Relaxed crystal structures

Li2CoW2O8 (P-1), relaxed in r2SCAN:
{"group": "P-1", "cell": {"a": 4.91, "b": 5.605, "c": 5.855, "alpha": 108.94, "beta": 91.68, "gamma": 115.54}, "sites": [["Li", "2i", 0.47, 0.932, 0.2544], ["Co", "1a", 0, 0, 0], ["W", "2i", 0.2367, 0.4646, 0.666], ["O", "2i", 0.0117, 0.7525, 0.1901], ["O", "2i", 0.0498, 0.7222, 0.6674], ["O", "2i", 0.4567, 0.2753, 0.5434], ["O", "2i", 0.4659, 0.2394, 0.0788]]}

Li2NiW2O8 (P-1), relaxed in r2SCAN:
{"group": "P-1", "cell": {"a": 4.891, "b": 5.579, "c": 5.819, "alpha": 108.93, "beta": 91.58, "gamma": 115.38}, "sites": [["Li", "2i", 0.4697, 0.9332, 0.2547], ["Ni", "1a", 0, 0, 0], ["W", "2i", 0.237, 0.4652, 0.6683], ["O", "2i", 0.0109, 0.7528, 0.1864], ["O", "2i", 0.048, 0.7218, 0.669], ["O", "2i", 0.4561, 0.2736, 0.5427], ["O", "2i", 0.4635, 0.2399, 0.0773]]}

Li2MgW2O8 (P-1), relaxed in r2SCAN:
{"group": "P-1", "cell": {"a": 4.92, "b": 5.619, "c": 5.861, "alpha": 108.91, "beta": 91.62, "gamma": 115.61}, "sites": [["Li", "2i", 0.4713, 0.9308, 0.2562], ["Mg", "1a", 0, 0, 0], ["W", "2i", 0.2351, 0.465, 0.6666], ["O", "2i", 0.013, 0.7512, 0.1899], ["O", "2i", 0.0503, 0.7214, 0.6675], ["O", "2i", 0.4536, 0.2751, 0.5433], ["O", "2i", 0.4688, 0.2414, 0.0793]]}

Li2CuW2O8 (P-1), relaxed in r2SCAN:
{"group": "P-1", "cell": {"a": 4.992, "b": 5.748, "c": 5.873, "alpha": 103.25, "beta": 94.87, "gamma": 119.48}, "sites": [["Li", "2i", 0.4824, 0.9218, 0.2273], ["Cu", "1a", 0, 0, 0], ["W", "2i", 0.2362, 0.4606, 0.6616], ["O", "2i", 0.0115, 0.7511, 0.1766], ["O", "2i", 0.076, 0.721, 0.6443], ["O", "2i", 0.4526, 0.2927, 0.5691], ["O", "2i", 0.4521, 0.229, 0.0898]]}

Li2MgCr2O8 (P-3), relaxed in r2SCAN:
{"group": "P-3", "cell": {"a": 5.119, "c": 7.136}, "sites": [["Mg", "1a", 0, 0, 0], ["Cr", "2d", "1/3", "2/3", 0.2455], ["O", "2d", "1/3", "2/3", 0.4695], ["Li", "2d", "1/3", "2/3", 0.7362], ["O", "6g", 0.3148, 0.3523, 0.1697]]}

Li2CaCr2O8 (P-3), relaxed in r2SCAN:
{"group": "P-3", "cell": {"a": 5.276, "c": 7.543}, "sites": [["Ca", "1a", 0, 0, 0], ["Cr", "2d", "1/3", "2/3", 0.2561], ["O", "2d", "1/3", "2/3", 0.4682], ["Li", "2d", "1/3", "2/3", 0.7202], ["O", "6g", 0.3463, 0.3776, 0.1834]]}

Li2CuCr2O8 (P-1), relaxed in r2SCAN:
{"group": "P-1", "cell": {"a": 5.07, "b": 5.263, "c": 6.618, "alpha": 70.17, "beta": 88.6, "gamma": 67.79}, "sites": [["Cu", "1a", 0, 0, 0], ["Li", "2i", 0.2825, 0.2325, 0.3088], ["Cr", "2i", 0.3617, 0.3632, 0.7779], ["O", "2i", 0.8594, 0.3037, 0.3372], ["O", "2i", 0.3167, 0.639, 0.1592], ["O", "2i", 0.2283, 0.2128, 0.0013], ["O", "2i", 0.3906, 0.1842, 0.6158]]}

Li2PdCr2O8 (P-1), relaxed in r2SCAN:
{"group": "P-1", "cell": {"a": 5.157, "b": 5.397, "c": 6.622, "alpha": 69.94, "beta": 89.04, "gamma": 67.27}, "sites": [["Pd", "1a", 0, 0, 0], ["Li", "2i", 0.2826, 0.2336, 0.3074], ["Cr", "2i", 0.3591, 0.3639, 0.7715], ["O", "2i", 0.8672, 0.3131, 0.3518], ["O", "2i", 0.3302, 0.6268, 0.1606], ["O", "2i", 0.2322, 0.2187, -0.0011], ["O", "2i", 0.4042, 0.1804, 0.6149]]}

Li2ZnCr2O8 (P-4), relaxed in PBE:
{"group": "P-4", "cell": {"a": 4.838, "c": 8.131}, "sites": [["Li", "1a", 0, 0, 0], ["Li", "1c", 0.5, 0.5, 0], ["Zn", "1b", 0, 0, 0.5], ["Cr", "2g", 0.5, 0, 0.2428], ["O", "4h", 0.3162, 0.2057, 0.1233], ["O", "4h", 0.2801, 0.8239, 0.3596]]}

Li2BaCr2O8 (R-3), relaxed in r2SCAN:
{"group": "R-3", "cell": {"a": 5.007, "c": 22.322}, "sites": [["Ba", "3a", 0, 0, 0], ["Li", "6c", 0, 0, 0.1723], ["Cr", "6c", 0, 0, 0.422], ["O", "6c", 0, 0, 0.3484], ["O", "18f", 0.0313, 0.3451, 0.1109]]}
